Relaxed structures: ZrNCl on PtTeS

In the stack, the two sheets are strained by up to about 3% to share a cell.

The stack (Cl14N14Pt7S7Te7Zr14), relaxed in r2SCAN+rVV10:
63
Lattice="9.7405 0 0 -4.8702 8.4355 0 0 0 26.2023" pbc="T T F"
Te 2.085 0.404 6.955
Te 8.348 1.602 6.953
Te 4.872 2.813 6.951
Te 1.394 4.017 6.953
Te -2.088 5.221 6.954
Te 4.177 6.428 6.956
Te 0.692 7.634 6.952
Pt -0.695 3.612 8.446
Pt 2.088 6.028 8.447
Pt -1.395 7.231 8.449
Pt 0 0 8.454
Pt 6.261 1.205 8.451
Pt 2.785 2.41 8.45
Pt 5.567 4.821 8.452
S 4.174 0.804 9.696
S 0.704 2.008 9.69
S 6.959 3.208 9.694
S 3.481 4.426 9.689
S -0.006 5.62 9.677
S -3.481 6.826 9.698
S 2.778 8.039 9.694
Cl 5.881 0.973 13.021
Cl -0.396 2.182 13.032
Cl 3.089 3.371 13.031
Cl 6.568 4.598 13.025
Cl 0.317 5.796 13.049
Cl 3.793 6.994 13.024
Cl -2.472 8.207 13.021
Zr 7.963 0.573 14.799
Zr 1.702 1.775 14.8
Zr 5.179 2.981 14.8
Zr -1.082 4.187 14.802
Zr 2.398 5.391 14.802
Zr 5.876 6.597 14.797
Zr -0.384 7.803 14.801
N 0.309 0.169 15.235
N 3.79 1.374 15.237
N 7.266 2.582 15.237
N 1.006 3.783 15.238
N 4.485 4.989 15.236
N -1.778 6.197 15.237
N 1.704 7.402 15.238
N 7.963 0.574 16.936
N 1.702 1.775 16.936
N 5.18 2.981 16.936
N -1.081 4.187 16.936
N 2.398 5.392 16.936
N 5.876 6.597 16.935
N -0.385 7.802 16.936
Zr 0.309 0.169 17.367
Zr 3.789 1.375 17.368
Zr 7.268 2.581 17.368
Zr 1.007 3.784 17.367
Zr 4.486 4.99 17.368
Zr -1.777 6.196 17.367
Zr 1.702 7.401 17.368
Cl 5.876 0.973 19.149
Cl -0.386 2.178 19.149
Cl 3.094 3.382 19.149
Cl 6.571 4.59 19.149
Cl 0.31 5.793 19.149
Cl 3.788 6.999 19.149
Cl -2.473 8.205 19.15
